Relaxed surfaces of AgMg2InTe4 (I-42m)

Miller indices refer to the conventional cell with roughly a = 6.6 Å, c = 12.9 Å. A slab's termination, or an adsorbate's site, needn't be the most stable one. Unless it was free, the lattice is the bulk crystal's, which may come from another functional.

A (110) slab (3 Ag, 3 In, 6 Mg and 12 Te atoms), relaxed in r2SCAN+rVV10 with the first 8 atoms held:
24
Lattice="7.8393 0 0 -2.4783 7.4372 0 0 0 25.8636" pbc="T T F"
In 0 0 11.784
Te 0.043 2.799 11.784
Ag 2.681 3.719 11.784
Te 2.719 6.512 11.784
Mg 3.92 0 14.076
Te 3.98 2.782 14.072
Mg -1.239 3.719 14.076
Te -1.178 6.5 14.08
Te -0.048 2.864 7.021
Te 2.628 6.577 7.021
In 2.297 3.995 7.816
Ag 7.424 0.299 7.889
Mg -1.186 3.671 9.413
Mg 1.504 7.402 9.413
Te 4.032 2.745 9.543
Te -1.124 6.461 9.545
Te 0.036 2.685 16.33
Te 2.825 6.554 16.33
In 2.631 3.755 16.359
Ag -2.189 7.229 16.615
Mg 3.448 0.182 18.079
Mg 6.279 4.108 18.079
Te 3.868 2.863 18.696
Te -1.265 6.562 19.114

A (102) slab (5 Ag, 5 In, 10 Mg and 20 Te atoms), relaxed in r2SCAN+rVV10:
40
Lattice="6.4828 0 0 0 18.1623 0 0 0 23.5008" pbc="T T F"
Te 4.913 2.154 6.85
Te 4.75 15.873 6.914
Te 4.787 11.141 6.992
Te 4.823 6.602 7.215
Ag 5.934 13.559 7.701
Mg 6.138 17.999 7.747
Mg 6.111 8.961 7.894
In 6.118 4.289 7.974
Ag 3.685 2.094 9.341
In 3.368 11.288 9.347
Te 1.715 13.533 9.298
Mg 3.427 15.76 9.276
Mg 3.269 6.637 9.544
Te 1.818 18.085 9.453
Te 1.76 8.95 9.567
Te 1.785 4.271 9.679
Mg 0.127 13.494 11.546
Te 4.934 11.247 11.71
Te 4.977 15.753 11.678
Te 4.977 2.06 11.823
Te 4.934 6.566 11.791
Ag 6.474 8.907 11.75
In 0.225 17.988 11.75
Mg 0.127 4.319 11.955
Te 1.785 13.542 13.822
Te 1.76 8.863 13.934
Mg 3.269 11.176 13.957
Te 1.818 17.891 14.048
Mg 3.427 2.053 14.225
Te 1.715 4.281 14.203
In 3.368 6.526 14.154
Ag 3.685 15.719 14.16
In 6.118 13.524 15.527
Mg 6.111 8.852 15.607
Ag 5.934 4.255 15.8
Mg 6.138 17.977 15.754
Te 4.823 11.212 16.286
Te 4.787 6.672 16.509
Te 4.75 1.94 16.587
Te 4.913 15.66 16.651

A (101) slab (6 Ag, 6 In, 12 Mg and 24 Te atoms), relaxed in r2SCAN+rVV10 with the first 26 atoms held:
48
Lattice="7.8393 0 0 -2.4783 11.8053 0 0 0 31.7273" pbc="T T F"
Mg 3.92 5.34 11.532
Mg -1.239 11.243 11.532
Te -0.043 1.797 12.262
Te 2.638 7.699 12.262
Ag 5.159 1.217 12.976
Ag 0 7.12 12.976
Te 3.859 3.585 13.69
Te -1.3 9.487 13.69
Mg 1.239 2.997 14.42
Mg 3.92 8.9 14.42
Te -0.038 5.36 15.145
Te 2.642 11.263 15.145
In 5.159 4.777 15.864
In 0 10.68 15.864
Te 1.178 1.248 16.582
Te 3.859 7.15 16.582
Mg 6.398 0.655 17.308
Mg 1.239 6.557 17.308
Te 5.116 3.014 18.037
Te -0.043 8.916 18.037
Ag 2.478 2.435 18.752
Ag 5.159 8.337 18.752
Te 1.178 4.802 19.466
Te 3.859 10.705 19.466
Mg 6.398 4.215 20.196
Mg 1.239 10.117 20.196
Te 1.578 8.326 7.653
Te 6.594 2.739 7.753
Ag 7.393 0.33 8.331
Mg -0.634 7.775 9.002
Mg 4.362 2.114 9.23
Te 2.707 4.285 9.251
Te 5.378 9.822 9.46
In 2.626 9.289 9.955
In 0.157 3.535 10.055
Te 6.577 5.857 10.839
Te 1.421 11.735 10.808
Te 2.4 0.643 20.906
Te 4.981 6.553 20.904
In 7.534 0.239 21.653
In 2.378 5.796 21.783
Te 0.983 8.243 22.268
Te 6.404 2.628 22.48
Mg 3.671 2.415 22.586
Mg 6.083 8.328 22.636
Ag 2.969 9.501 23.416
Te 2.4 4.293 24.014
Te 5.291 10.515 24.029

A (211) slab (4 Ag, 4 In, 8 Mg and 16 Te atoms), relaxed in r2SCAN+rVV10 with the first 12 atoms held:
32
Lattice="7.8393 0 0 -0.2023 12.0609 0 0 0 25.3517" pbc="T T F"
Ag 2.478 6.879 10.733
Te 7.68 7.73 11.083
Mg 1.239 2.568 11.44
Te 6.459 3.434 11.799
In 7.637 10.319 12.147
Te 4.995 11.174 12.498
Mg 6.398 6.008 12.853
Te 3.778 6.876 13.206
Ag 5.159 1.697 13.56
Te 2.521 2.548 13.91
Mg 3.717 9.448 14.267
Te 1.098 10.313 14.626
Te 6.459 5.427 7.585
Te 4.835 0.964 7.962
Mg 1.055 6.376 8.545
Te 3.21 8.602 8.572
Ag 7.169 0.332 8.909
In 5.265 3.418 9.26
Mg 5.408 7.239 9.363
Te 2.537 4.237 9.568
Mg 3.812 11.08 9.881
Te 1.213 12.024 10.44
In 2.53 5.105 15.113
Te 7.677 5.991 15.308
Ag 7.056 8.666 15.749
Mg 1.336 0.843 15.813
Te 6.515 1.649 16.013
Mg 5.891 4.264 16.556
Te 4.692 9.249 16.866
In 4.431 11.953 17.125
Te 3.689 5.383 17.531
Te 2.473 0.945 18.262
